Relaxed structures: Ni(111) on In2O3(110) (bixbyite structure)

The metal film is strained to fit the substrate, and the learned potential PET-MAD placed it. DFT then relaxed the substrate's upper half and the film's two nearest planes, with the rest of the film rigid.

The substrate's slab alone (32 In and 48 O atoms), relaxed in r2SCAN+rVV10:
80
Lattice="-2.9239 8.2699 0 -8.7716 0 0 0 0 31.9807" pbc="T T F"
O -2.297 0.1 5.5
O -5.029 2.054 5.558
O -9.108 2.392 5.707
O -2.67 5.756 5.714
In -7.103 1.827 5.794
In -10.227 4.133 5.922
In -7.319 8.248 5.914
O -6.766 6.178 6.046
O -9.488 8.102 6.023
In -4.64 6.4 6.093
In -1.639 1.166 7.237
O -9.19 5.175 7.426
O -6.83 2.932 7.524
O -2.481 3.176 7.482
In -10.438 6.943 7.495
In -4.596 2.817 7.577
O -4.889 4.915 7.729
O -3.724 7.526 7.733
O -3.763 0.78 7.807
In -7.096 5.075 7.827
O -9.633 8.266 9.02
O -0.692 1.842 9.082
In -10.03 3.982 9.168
O -6.516 6.555 9.336
In -7.315 2.078 9.428
O -2.23 5.849 9.417
In -4.37 6.202 9.388
In -4.593 0.147 9.639
O -5.168 2.296 9.661
O -7.938 4.162 9.713
In -10.425 7.364 10.9
O -2.061 3.374 11.035
O -4.986 4.893 11.02
O -3.862 7.481 11.066
In -1.264 1.314 11.177
In -7.112 5.449 11.177
O -3.351 0.905 11.279
O -7.818 1.244 11.336
O -8.345 7.261 11.34
In -4.188 2.961 11.419
O -8.082 4.238 12.645
In -4.191 6.061 12.721
O -10.743 6.225 12.682
O -5.414 1.909 12.915
In -4.379 0.001 12.972
In -1.461 4.125 12.992
O -6.278 6.359 13.011
O -0.935 2.024 13.232
In -7.494 2.2 13.238
O -3.612 4.016 13.294
In -7.519 5.303 14.493
O -3.33 1.015 14.608
O -3.884 7.039 14.588
O -8.353 7.38 14.648
In -10.433 6.954 14.709
In -4.576 2.824 14.766
O -7.808 0.797 14.923
O -6.688 3.379 14.934
O -9.631 4.886 14.935
In -1.243 0.892 14.988
O -3.714 4.145 16.221
O -6.505 6.028 16.187
In -7.09 8.144 16.315
O -9.409 2.448 16.478
O -5.148 1.718 16.621
In -7.274 2.081 16.639
In -4.378 6.211 16.571
O -11.019 6.461 16.749
O -2.056 0.005 16.906
In -1.641 4.295 16.88
In -4.598 3.344 18.049
In -1.233 1.372 18.214
O -6.707 3.369 18.191
In -7.084 5.436 18.195
O -7.791 7.514 18.23
O -8.035 0.693 18.341
In -9.831 7.216 18.275
O -9.208 5.19 18.39
O -2.602 2.869 18.511
O -4.944 5.438 18.485

The strained film alone (56 Ni atoms), relaxed in r2SCAN+rVV10:
56
Lattice="-2.9239 8.2699 0 -8.7716 0 0 0 0 31.9807" pbc="T T F"
Ni -4.516 0.1 20.741
Ni -2.218 0.69 20.741
Ni -8.693 1.281 20.741
Ni -6.395 1.872 20.741
Ni -4.098 2.462 20.741
Ni -1.801 3.053 20.741
Ni -8.275 3.644 20.741
Ni -5.978 4.234 20.741
Ni -3.68 4.825 20.741
Ni -10.155 5.416 20.741
Ni -7.857 6.007 20.741
Ni -5.56 6.597 20.741
Ni -3.263 7.188 20.741
Ni -9.737 7.779 20.741
Ni -0.872 0.231 22.717
Ni -7.347 0.822 22.717
Ni -5.049 1.413 22.717
Ni -2.752 2.003 22.717
Ni -9.226 2.594 22.717
Ni -6.929 3.185 22.717
Ni -4.632 3.775 22.717
Ni -2.334 4.366 22.717
Ni -8.809 4.957 22.717
Ni -6.511 5.548 22.717
Ni -4.214 6.138 22.717
Ni -10.688 6.729 22.717
Ni -8.391 7.32 22.717
Ni -6.094 7.91 22.717
Ni -6 0.364 24.699
Ni -3.703 0.954 24.699
Ni -1.406 1.545 24.699
Ni -7.88 2.136 24.699
Ni -5.582 2.726 24.699
Ni -3.285 3.317 24.699
Ni -9.759 3.908 24.699
Ni -7.462 4.498 24.699
Ni -5.165 5.089 24.699
Ni -2.867 5.68 24.699
Ni -9.342 6.271 24.699
Ni -7.044 6.861 24.699
Ni -4.747 7.452 24.699
Ni -11.221 8.043 24.699
Ni -2.311 0.56 26.701
Ni -8.785 1.151 26.701
Ni -6.487 1.742 26.701
Ni -4.19 2.333 26.701
Ni -1.893 2.923 26.701
Ni -8.367 3.514 26.701
Ni -6.07 4.105 26.701
Ni -3.772 4.695 26.701
Ni -10.247 5.286 26.701
Ni -7.949 5.877 26.701
Ni -5.652 6.468 26.701
Ni -3.355 7.058 26.701
Ni -9.829 7.649 26.701
Ni -7.532 8.24 26.701
